Relaxed structures from a DFT study of interstitial H near the interface of monoclinic HfO2(001) on amorphous SiO2

They can include metastable forms and reference structures, such as a clean host or a free molecule. Learned potentials proposed many of the starting structures, and made any amorphous part.

A periodic cell (HHf100O356Si78, net moment 1 μB), relaxed in HSE06:
535
Lattice="11.5873 11.5557 0 -11.3424 11.5557 0 0 0 26.6217" pbc="T T T"
O -0.967 1.842 0.119
O 0.528 4.087 0.06
O 2.879 8.647 0.09
O -3.525 8.839 0.107
O 7.943 8.83 0.103
O -8.017 11.327 0.094
O 3.458 11.327 0.095
O -0.841 13.387 0.11
O 0.652 15.637 0.057
O 3.003 20.202 0.097
O 1.182 6.74 0.216
O 1.306 18.294 0.215
O -5.181 15.71 0.314
O 6.283 15.71 0.315
O -1.83 5.302 0.526
O 0.591 9.312 0.515
O -8.564 13.856 0.514
O 2.907 13.857 0.516
O -1.71 16.859 0.52
O 0.713 20.867 0.512
O -3.887 11.816 0.625
O 7.582 11.821 0.622
Hf -5.777 11.409 0.68
Hf 5.695 11.408 0.673
O -6.009 7.021 0.759
O 5.457 7.022 0.754
Hf 3.549 6.786 0.945
Hf -1.465 9.019 0.976
Hf 3.67 18.342 0.952
Hf -1.342 20.573 0.977
Hf 0.786 2.237 1.23
Hf 0.909 13.79 1.226
Hf -3.705 4.491 1.256
Hf -3.581 16.046 1.254
Hf -2.219 12.348 1.409
Hf 9.248 12.349 1.415
Hf -6.615 14.753 1.394
Hf 4.85 14.752 1.395
Hf 0.129 5.591 1.589
Hf -9.059 10.103 1.556
Hf 2.408 10.102 1.554
Hf 0.25 17.145 1.586
Hf -4.644 7.997 1.679
Hf 6.821 7.996 1.677
O 3.618 4.909 1.761
O -10.148 11.874 1.784
O 1.321 11.874 1.782
O -3.029 14.244 1.819
O 8.435 14.246 1.823
O 3.74 16.462 1.763
O -5.613 9.735 1.889
O 5.853 9.736 1.885
O -0.836 7.357 2.009
O -0.712 18.913 2.009
O -1.337 10.695 2.401
O 10.128 10.693 2.406
O -5.872 13.009 2.366
O 5.593 13.008 2.365
O 0.907 3.78 2.548
O -3.721 6.171 2.467
O 1.03 15.335 2.545
O -3.599 17.726 2.466
O -8.181 8.358 2.571
O 3.284 8.358 2.567
O -0.642 1.748 2.746
O -2.848 8.672 2.721
O 8.616 8.671 2.72
O -0.519 13.303 2.741
O 1.673 6.272 2.828
O -7.609 10.966 2.786
O 3.854 10.963 2.789
O -5.039 15.577 2.83
O 6.426 15.578 2.832
O 1.796 17.827 2.825
O -1.141 5.118 3.23
O -7.8 14.412 3.227
O 3.666 14.412 3.229
O -1.02 16.673 3.226
O 1.249 9.74 3.271
O -3.198 12.117 3.286
O 8.266 12.116 3.288
O 1.371 21.296 3.273
O -5.577 7.584 3.492
O 5.886 7.583 3.489
Hf 2.621 4.622 3.698
Hf -1.972 6.972 3.712
Hf -6.629 9.352 3.748
Hf 4.836 9.352 3.747
Hf -11.127 11.559 3.659
Hf 0.339 11.559 3.656
Hf -4.196 13.849 3.691
Hf 7.269 13.85 3.692
Hf 2.743 16.177 3.697
Hf -1.848 18.527 3.712
Hf -7.372 12.613 4.032
Hf 4.094 12.612 4.032
Hf 1.769 7.934 4.132
Hf -2.799 10.304 4.101
Hf 8.667 10.303 4.102
Hf 1.892 19.489 4.133
Hf -0.607 3.356 4.162
Hf -5.149 5.693 4.179
Hf -0.484 14.911 4.158
Hf -5.027 17.248 4.178
O -9.405 12.348 4.414
O 2.06 12.348 4.413
O -2.609 3.04 4.514
O 4.322 5.391 4.483
O -4.81 10.033 4.46
O 6.655 10.032 4.46
O -2.486 14.597 4.511
O 4.444 16.948 4.483
O -0.238 7.561 4.568
O -0.116 19.115 4.569
O -0.92 10.558 5.047
O -5.48 12.876 5.037
O 5.985 12.876 5.037
O 1.307 3.642 5.104
O -3.248 5.935 5.121
O 10.545 10.558 5.05
O 1.429 15.197 5.103
O -3.125 17.491 5.119
O -7.821 8.254 5.161
O 3.644 8.255 5.159
O -0.309 1.47 5.341
O -0.187 13.026 5.338
O 2.069 6.079 5.417
O -2.51 8.388 5.373
O -7.085 10.725 5.35
O 4.381 10.724 5.35
O -4.736 15.338 5.388
O 6.729 15.338 5.39
O 2.191 17.635 5.416
O -2.388 19.943 5.373
O 1.364 8.973 5.92
O -3.183 11.302 5.925
O 8.281 11.302 5.926
O -7.745 13.606 5.902
O 3.719 13.605 5.902
O 1.486 20.529 5.92
O -0.966 4.387 5.96
O 5.958 6.597 6.05
O -0.843 15.943 5.957
O -5.508 6.596 6.052
Hf 1.596 1.741 6.287
Hf -2.982 4.058 6.35
Hf -0.61 8.622 6.343
Hf -5.181 10.964 6.296
Hf 6.284 10.964 6.296
Hf 1.718 13.297 6.285
Hf -2.859 15.614 6.347
Hf -0.488 20.179 6.343
Hf 3.93 6.36 6.377
Hf 4.052 17.916 6.378
Hf -8.357 9.658 6.746
Hf 3.108 9.658 6.745
Hf -1.437 11.977 6.712
Hf 10.028 11.977 6.715
Hf -6.023 14.311 6.719
Hf 5.441 14.31 6.72
Hf 0.775 5.068 6.791
Hf -3.764 7.351 6.793
Hf 0.897 16.624 6.79
Hf -3.641 18.907 6.792
O -9.327 11.448 7.043
O 2.138 11.448 7.041
O 4.368 4.536 7.143
O -4.748 9.126 7.104
O 6.717 9.126 7.104
O -2.371 13.794 7.134
O 9.094 13.794 7.136
O 4.49 16.091 7.143
O -0.148 6.858 7.238
O -0.025 18.414 7.238
O -0.586 10.28 7.644
O -0.464 21.835 7.646
O 1.651 3.356 7.714
O -5.134 12.607 7.658
O 6.331 12.607 7.659
O 1.773 14.912 7.713
O -2.893 5.657 7.772
O -7.464 7.96 7.768
O 4.001 7.96 7.766
O -2.771 17.213 7.77
O -6.678 10.52 7.932
O 4.787 10.52 7.932
O 0.228 12.846 7.948
O 0.105 1.29 7.951
O 2.451 5.917 8.04
O -2.109 8.193 8.033
O -4.32 15.181 7.993
O 7.145 15.181 7.996
O 2.573 17.473 8.04
O -1.987 19.749 8.033
O 2.01 9.303 8.507
O -2.515 11.638 8.518
O 8.949 11.638 8.52
O -7.062 13.988 8.538
O 4.403 13.988 8.538
O 2.132 20.858 8.508
O -0.309 4.708 8.62
O -0.187 16.264 8.618
O -4.798 7.036 8.68
O 6.667 7.036 8.679
Hf -5.796 8.807 8.94
Hf 5.669 8.807 8.94
Hf -10.375 11.114 8.876
Hf 1.09 11.114 8.874
Hf -3.43 13.428 8.902
Hf 8.034 13.428 8.904
Hf 3.324 4.208 8.974
Hf 3.447 15.764 8.974
Hf -1.232 6.512 9.069
Hf -1.109 18.068 9.068
Hf -6.639 12.153 9.285
Hf 4.826 12.153 9.286
Hf 0.159 2.894 9.376
Hf -4.364 5.207 9.438
Hf -2.086 9.833 9.358
Hf 9.379 9.832 9.36
Hf 0.282 14.45 9.374
Hf -4.242 16.763 9.436
Hf 2.491 7.555 9.454
Hf 2.614 19.111 9.454
O -4.072 9.537 9.728
O 7.392 9.537 9.73
O -8.635 11.814 9.666
O 2.83 11.814 9.665
O -1.827 2.438 9.872
O 0.53 7.102 9.923
O -1.704 13.994 9.869
O -6.246 16.449 9.861
O 5.218 16.449 9.863
O 0.652 18.658 9.924
O -0.208 10.135 10.2
O -0.085 21.69 10.203
O 2.021 3.181 10.306
O -4.755 12.4 10.253
O 6.71 12.4 10.255
O 2.144 14.737 10.305
O -2.502 5.378 10.4
O -7.038 7.738 10.39
O 4.427 7.738 10.389
O -2.379 16.933 10.396
O 0.467 0.992 10.549
O -6.325 10.229 10.513
O 5.14 10.229 10.513
O 0.589 12.548 10.547
O -4.004 14.847 10.53
O 7.461 14.847 10.533
O 2.835 5.601 10.636
O 2.957 17.157 10.636
O -1.769 7.913 10.729
O -1.647 19.469 10.73
O 2.112 8.831 11.107
O -2.494 10.95 11.136
O 8.97 10.95 11.138
O -7.024 13.178 11.066
O 4.441 13.177 11.067
O 2.234 20.388 11.107
O -0.212 3.869 11.255
O -0.089 15.426 11.252
O -4.75 6.118 11.516
Hf -9.021 12.765 11.526
Hf 2.444 12.765 11.525
O -4.626 17.674 11.515
Hf -2.247 3.624 11.588
Hf 4.711 5.923 11.626
Hf -4.401 10.456 11.603
Hf 7.063 10.456 11.604
Hf -2.124 15.181 11.585
Hf 4.832 17.479 11.627
Hf 0.117 8.246 11.71
Hf 0.239 19.804 11.711
Hf -0.708 11.531 11.83
Hf 10.756 11.531 11.833
Hf -5.213 13.755 11.793
Hf 6.252 13.754 11.795
Hf -7.611 9.465 11.898
Hf 3.854 9.464 11.897
Hf 1.554 4.591 12.031
Hf 1.677 16.147 12.03
O -8.443 11.138 12.342
O 3.021 11.138 12.341
Hf -3.053 7.028 12.384
O -3.94 8.756 12.373
O 7.524 8.757 12.376
Hf -2.931 18.585 12.386
O -6.332 15.413 12.487
O 5.132 15.412 12.491
O 1.463 6.868 12.572
O 1.585 18.425 12.573
O -0.449 9.834 12.706
O -0.327 21.39 12.709
O 2.542 2.89 12.846
O -1.707 13.204 12.794
O 9.756 13.202 12.799
O 2.664 14.445 12.845
O -4.138 12.227 12.876
O 7.325 12.226 12.879
O -7.46 7.705 12.997
O 4.006 7.704 12.995
O -3.728 14.625 13.038
O 7.736 14.624 13.042
O -2.116 4.939 13.088
O -6.009 10.508 13.085
O 5.454 10.506 13.086
O -1.994 16.497 13.085
O -0.98 7.065 13.175
O -10.653 12.205 13.155
O 0.811 12.204 13.153
O -0.858 18.622 13.175
O 3.288 5.386 13.27
O 3.409 16.943 13.271
Si -7.345 14.665 13.54
Si 4.118 14.663 13.542
Si 2.718 6.878 13.587
O -6.562 13.157 13.596
O 4.901 13.155 13.598
Si -3.094 13.259 13.641
Si 8.368 13.257 13.646
Si 2.839 18.434 13.589
O 0.472 4.775 13.652
O 0.594 16.33 13.65
Si -0.879 5.577 13.937
Si -0.757 17.133 13.935
Si -6.311 11.61 14.232
Si 5.151 11.608 14.233
O 1.601 9.817 14.266
O 1.723 21.374 14.269
O -3.393 6.923 14.362
O -3.268 18.48 14.365
Si -10.644 11.276 14.467
Si 0.82 11.273 14.464
O 2.306 7.401 15.063
O -0.685 11.007 15.056
O 10.783 11.011 15.064
O -7.545 11.06 15.072
O 3.916 11.058 15.072
O -7.443 15.072 15.054
O 4.015 15.069 15.056
O 2.426 18.959 15.065
O -3.144 13.236 15.264
O 8.315 13.233 15.269
O -5.208 11.809 15.381
O 6.253 11.804 15.385
O -1.053 5.375 15.537
Si 1.615 8.793 15.533
O -0.931 16.93 15.534
Si 1.739 20.351 15.538
O -2.501 9.091 15.571
O 8.969 9.096 15.567
O -9.836 11.956 15.719
O 1.624 11.952 15.718
Si -3.244 7.646 15.774
Si -3.114 19.206 15.776
O 0.07 8.636 15.953
Si -1.111 9.759 16.011
O 0.196 20.198 15.966
Si -0.988 21.32 16.017
Si -4.451 12.943 16.229
Si 7.007 12.938 16.234
Si -8.567 11.124 16.301
Si 2.893 11.121 16.301
O -4.703 7.845 16.414
O 6.772 7.85 16.422
O -5.341 14.296 16.437
O 6.117 14.291 16.44
Si -6.734 15.139 16.488
Si 4.724 15.134 16.491
O -9.004 9.595 16.677
O 2.455 9.591 16.676
O 4.775 5.159 16.781
O 4.888 16.709 16.784
O -2.453 6.863 16.981
O -2.314 18.428 16.982
Si -1.218 5.832 17.076
Si -1.086 17.389 17.072
O -1.218 10.312 17.507
O 10.235 10.314 17.514
O -7.81 14.523 17.51
O 3.648 14.517 17.512
O 0.132 6.565 17.581
O -7.936 11.878 17.566
O 3.525 11.873 17.568
O 0.274 18.107 17.573
O -6.894 7.705 17.658
O 4.574 7.707 17.656
O -4.13 12.328 17.687
O 7.324 12.326 17.694
Si -5.384 8.311 17.783
Si 6.086 8.303 17.792
Si 4.187 6.151 17.923
O -5.14 9.895 17.865
O 6.329 9.887 17.892
Si 4.318 17.702 17.934
O 2.605 6.002 18.096
O 2.74 17.548 18.134
O -1.445 4.661 18.216
O -1.32 16.217 18.21
Si -8.263 13.249 18.371
Si 3.195 13.242 18.373
O 1.508 1.716 18.702
Si -4.425 11.078 18.703
Si 7.036 11.081 18.72
O 1.623 13.264 18.701
Si 1.194 6.367 18.77
Si 1.319 17.919 18.78
Si -1.395 10.581 19.073
Si 10.068 10.589 19.079
O -4.814 7.692 19.183
O 6.651 7.664 19.185
O 4.934 5.662 19.266
O 5.095 17.217 19.261
O -2.992 10.686 19.364
O 8.473 10.701 19.381
O -0.6 11.928 19.448
O 10.873 11.932 19.446
O 1.333 7.712 19.634
O 1.445 19.27 19.636
Si -0.751 4.373 19.685
O 0.656 5.175 19.718
O -7.356 13.286 19.688
O 4.098 13.281 19.693
Si -0.635 15.926 19.682
O 0.768 16.734 19.729
Si 0.394 1.468 19.854
O -0.711 9.383 19.926
O -5.506 11.387 19.856
O 5.954 11.392 19.873
Si 0.509 13.02 19.853
O -0.591 20.947 19.935
O -0.44 2.831 20.003
O -0.322 14.384 19.998
Si -5.326 6.434 20.055
Si 6.125 6.407 20.05
O -4.087 5.453 20.32
O -3.995 16.953 20.291
O -9.638 10.127 20.449
Si 0.733 8.914 20.5
O 1.825 10.119 20.458
Si 0.856 20.479 20.5
Si -6.514 12.336 20.674
Si 4.944 12.344 20.688
O -1.673 4.863 20.923
O -1.57 16.41 20.913
O 1.309 12.55 21.203
O -10.146 12.553 21.202
Si -3.139 5.015 21.55
O -6.001 6.829 21.483
O 5.471 6.805 21.487
O -7.649 11.537 21.539
O -5.507 13.256 21.518
O 5.955 13.278 21.515
Si -3.044 16.531 21.526
Si -9.251 11.235 21.578
Si 2.202 11.233 21.587
O 3.805 11.545 21.556
O -6.109 15.741 22.001
O 5.349 15.758 21.991
O 0.555 8.475 22.053
O -3.591 15.109 22.133
O 7.871 15.152 22.146
O 0.693 20.052 22.059
Si -5.095 14.537 22.379
Si 6.371 14.561 22.375
Si 5.031 5.69 22.573
Si 5.157 17.263 22.567
O -3.171 6.194 22.683
O -3.115 17.707 22.656
O -9.706 10.608 23.021
O 1.72 10.603 23.022
O 3.534 5.811 23.1
O 3.665 17.386 23.109
H -1.484 19.278 23.234
Si 0.75 9.329 23.41
Si 0.904 20.902 23.417
O -5.462 5.845 23.852
O -0.686 9.809 23.949
O -5.284 14.017 23.909
O 6.184 14.033 23.903
O -5.366 17.395 23.876
Si -4.067 6.613 23.983
Si -3.964 18.155 23.979
O -0.51 21.423 23.971
O -4.344 8.175 24.249
O 7.104 8.163 24.245
O -1.202 12.25 24.336
O -0.235 2.988 24.426
O 1.708 4.666 24.367
O 10.227 12.277 24.353
O -0.1 14.533 24.422
O 1.836 16.223 24.366
O -3.18 10.412 24.496
O 8.305 10.382 24.487
Si 3.216 5.168 24.56
O 1.336 8.407 24.599
O -7.815 12.985 24.593
O 3.656 12.99 24.592
Si 3.342 16.729 24.562
O 1.472 19.962 24.599
O -0.749 5.504 24.764
Si -1.653 10.761 24.802
Si 9.817 10.775 24.812
O -0.624 17.049 24.761
Si -6.538 13.982 24.905
Si 4.933 13.989 24.902
O -7.202 15.44 24.934
O 4.269 15.447 24.931
Si 0.331 4.358 25.073
Si 0.459 15.906 25.069
Si -0.378 1.619 25.219
Si -0.243 13.162 25.213
O -3.313 6.033 25.297
Si -4.187 9.416 25.294
Si 7.284 9.403 25.287
O -3.187 17.583 25.281
O 3.444 6.215 25.708
O -5.516 10.201 25.716
O 5.963 10.203 25.709
O -10.219 12.633 25.676
O 1.258 12.629 25.681
O 3.569 17.772 25.714
Si -1.779 6.215 25.778
Si -1.654 17.77 25.768
O -1.319 7.719 26.014
Si -8.583 12.651 25.983
Si 2.894 12.653 25.985
O -1.19 19.272 26.017
Si 1.381 8.218 26.196
Si 1.507 19.773 26.198
O -1.491 10.759 26.419
O 9.972 10.767 26.429
O -6.135 13.385 26.376
O 5.335 13.387 26.372
